Relaxed crystal structures

V3O4 (I41/amd), relaxed in r2SCANh:
{"group": "I4_1/amd", "origin": 2, "cell": {"a": 5.988, "c": 8.313}, "sites": [["V", "4a", 0, 0.75, 0.125], ["V", "8d", 0, 0, 0.5], ["O", "16h", 0, 0.0118, 0.254]]}

LiV8O12 (Cc), relaxed in r2SCAN+U:
{"group": "Cc", "cell": {"a": 8.38, "b": 8.422, "c": 13.317, "beta": 108.01}, "sites": [["Li", "4a", 0, 0.1247, 0], ["V", "4a", 0.0009, 0.002, 0.7491], ["V", "4a", 0.0873, 0.2458, 0.4163], ["V", "4a", 0.1714, 0.4975, 0.0822], ["V", "4a", 0.1755, 0.3772, 0.8375], ["V", "4a", 0.2553, 0.2443, 0.2473], ["V", "4a", 0.3308, 0.0041, 0.4137], ["V", "4a", 0.3353, 0.1313, 0.6613], ["V", "4a", 0.4111, 0.2519, 0.0862], ["O", "4a", 0.0108, 0.2381, 0.2526], ["O", "4a", 0.0804, 0.4889, 0.4188], ["O", "4a", 0.0849, 0.0136, 0.4058], ["O", "4a", 0.1567, 0.2596, 0.5793], ["O", "4a", 0.1723, 0.2662, 0.0926], ["O", "4a", 0.252, 0.002, 0.7539], ["O", "4a", 0.2524, 0.4933, 0.246], ["O", "4a", 0.3156, 0.2369, 0.4071], ["O", "4a", 0.3463, 0.2388, 0.9207], ["O", "4a", 0.4115, 0.4954, 0.0943], ["O", "4a", 0.4197, 0.0046, 0.0747], ["O", "4a", 0.498, 0.258, 0.2507]]}

LiV3O4 (P4122), relaxed in r2SCAN+U:
{"group": "P4_122", "cell": {"a": 5.919, "c": 8.567}, "sites": [["Li", "4a", 0, 0.2449, 0], ["V", "4a", 0, 0.7598, 0], ["V", "4b", 0.5, 0.2459, 0], ["V", "4b", 0.5, 0.756, 0], ["O", "8d", 0.2471, 0.9978, 0.0048], ["O", "8d", 0.2468, 0.5077, 0.0014]]}

LiV2O3 (C2/m), relaxed in r2SCAN+U:
{"group": "C2/m", "cell": {"a": 9.333, "b": 4.135, "c": 2.959, "beta": 106.71}, "sites": [["Li", "2a", 0, 0, 0], ["V", "4i", 0.3353, 0, 0.3351], ["O", "2b", 0, 0.5, 0], ["O", "4i", 0.1706, 0, 0.6745]]}
